Relaxed surfaces of Zn3BeSe4 (P-43m)

Miller indices refer to the conventional cell with roughly a = 5.6 Å. A slab's termination, or an adsorbate's site, needn't be the most stable one. Unless it was free, the lattice is the bulk crystal's, which may come from another functional.

A (110) slab (3 Be, 12 Se and 9 Zn atoms), relaxed in r2SCAN with the first 8 atoms held:
24
Lattice="5.5405 0 0 0 7.8354 0 0 0 23.8382" pbc="T T F"
Be 0 0 10.888
Se 4.229 1.855 10.888
Zn 0 3.918 10.888
Se 4.229 5.981 10.888
Se 1.312 0 12.743
Zn 2.77 1.959 12.847
Zn 2.77 5.877 12.847
Se 1.312 3.918 12.951
Se 4.174 2.095 6.817
Se 4.174 5.74 6.817
Zn 5.166 0 7.406
Be 5.188 3.918 7.463
Zn 2.82 1.956 8.843
Se 1.339 3.918 8.844
Zn 2.82 5.879 8.843
Se 1.352 0 9.064
Se 4.251 2.053 14.799
Be 0.004 3.918 14.848
Se 4.251 5.782 14.799
Zn 0.069 0 14.892
Zn 2.396 1.997 16.295
Zn 2.396 5.838 16.295
Se 1.103 3.918 16.78
Se 1.331 0 16.975

A (100) slab (3 Be, 12 Se and 9 Zn atoms), relaxed in r2SCAN:
24
Lattice="5.5405 0 0 0 5.5405 0 0 0 30.5614" pbc="T T F"
Zn 2.77 0 8.143
Se 4.445 1.462 8.358
Se 1.095 4.078 8.358
Zn 2.77 2.77 9.683
Be 0 0 9.753
Se 1.337 1.307 11.056
Se 4.203 4.233 11.056
Zn 2.77 0 12.533
Zn 0 2.77 12.492
Se 4.238 1.317 13.97
Se 1.303 4.223 13.97
Be 0 0 15.281
Zn 2.77 2.77 15.281
Se 1.317 1.303 16.591
Se 4.223 4.238 16.591
Zn 0 2.77 18.028
Zn 2.77 0 18.07
Se 4.233 1.337 19.505
Se 1.307 4.203 19.505
Be 0 0 20.809
Zn 2.77 2.77 20.878
Se 1.462 1.095 22.203
Se 4.078 4.445 22.203
Zn 0 2.77 22.418

A (331) slab (9 Be, 36 Se and 27 Zn atoms), relaxed in r2SCAN with the first 24 atoms held:
72
Lattice="7.8354 0 0 3.9177 17.0768 0 0 0 24.5444" pbc="T T F"
Se 7.835 17.029 10.783
Se 2.063 8.61 10.918
Se 5.773 8.61 10.918
Se 3.918 16.981 10.986
Zn 1.959 1.348 11.219
Zn 5.877 1.348 11.219
Be 3.918 9.887 11.219
Zn 7.835 9.887 11.219
Se 3.918 5.345 12.054
Se 5.773 14.003 12.189
Se 9.898 14.003 12.189
Se 7.835 5.297 12.257
Zn 1.959 6.741 12.49
Zn 5.877 6.741 12.49
Be 3.918 15.279 12.49
Zn 7.835 15.279 12.49
Se 3.918 10.738 13.325
Se 1.855 2.319 13.46
Se 5.981 2.319 13.46
Se 7.835 10.69 13.528
Zn 3.918 3.595 13.761
Be 7.835 3.595 13.761
Zn 5.877 12.134 13.761
Zn 9.794 12.134 13.761
Se 7.835 0.918 6.9
Se 3.918 0.638 7.03
Se 6.013 9.492 7.01
Se 9.658 9.492 7.01
Zn 1.997 1.742 7.806
Zn 5.839 1.742 7.806
Zn 3.918 10.276 7.785
Be 7.835 10.29 7.86
Se 7.835 6.237 8.142
Se 5.981 14.857 8.2
Se 9.69 14.857 8.2
Se 3.918 6.124 8.325
Zn 1.971 7.539 8.506
Zn 5.865 7.539 8.506
Be 7.835 16.043 8.514
Zn 3.918 16.096 8.456
Se 7.835 11.663 9.594
Se 2.062 3.248 9.698
Se 5.774 3.248 9.698
Zn 5.861 13.103 9.745
Zn 9.81 13.103 9.745
Be 3.918 4.542 9.794
Zn 7.835 4.573 9.771
Se 3.918 11.615 9.816
Se 3.918 16.253 14.61
Se 1.876 7.779 14.774
Se 5.959 7.779 14.774
Se 7.835 16.145 14.843
Zn 1.97 0.541 15.116
Zn 5.866 0.541 15.116
Be 7.835 9.029 15.085
Zn 3.918 9.104 15.114
Zn 1.953 5.709 15.818
Zn 5.882 5.709 15.818
Zn 3.918 14.274 15.804
Be 7.835 14.264 15.805
Se 7.835 4.383 15.94
Se 5.996 13.168 16.189
Se 9.675 13.168 16.189
Se 3.918 4.444 16.264
Be 3.918 2.414 17.104
Zn 5.924 10.94 17.07
Zn 9.747 10.94 17.07
Zn 7.835 2.308 17.16
Se 7.835 9.599 17.265
Se 2.112 1.288 17.485
Se 5.723 1.288 17.485
Se 3.918 9.803 17.492

A (211) slab (5 Be, 20 Se and 15 Zn atoms), relaxed in r2SCAN with the first 13 atoms held:
40
Lattice="7.8354 0 0 0 9.5963 0 0 0 25.3094" pbc="T T F"
Zn 1.959 3.199 11.494
Zn 5.877 3.199 11.494
Se 1.855 5.64 11.554
Se 5.981 5.64 11.554
Se 3.918 8.839 12.505
Be 0 6.398 12.625
Zn 3.918 6.398 12.625
Se 0 8.669 12.625
Zn 1.959 0 13.756
Zn 5.877 0 13.756
Se 2.063 2.442 13.816
Se 5.773 2.442 13.816
Se 0 5.64 14.767
Se 6.176 2.667 6.816
Zn 5.99 0.682 7.863
Se 0.083 5.546 7.946
Se 3.891 5.679 7.88
Zn 4.38 3.464 8.313
Be 7.494 3.529 8.375
Zn 5.906 6.194 9.106
Se 2.13 8.879 9.1
Zn 1.987 6.428 9.218
Se 5.792 8.693 9.45
Se 0.008 2.407 10.23
Se 3.915 2.235 10.319
Zn 0.189 9.49 10.332
Be 3.816 9.514 10.353
Be 3.912 3.222 14.935
Se 4.041 5.512 14.917
Zn 0.024 3.164 14.991
Zn 2.02 6.523 15.573
Se 5.959 8.799 16.093
Se 1.892 8.848 16.174
Zn 5.984 6.279 16.356
Be 7.773 0.283 16.604
Zn 3.992 0.445 16.648
Se 3.782 2.702 17.075
Se 0.138 2.267 17.246
Zn 5.955 3.498 17.747
Se 6.187 5.649 18.555
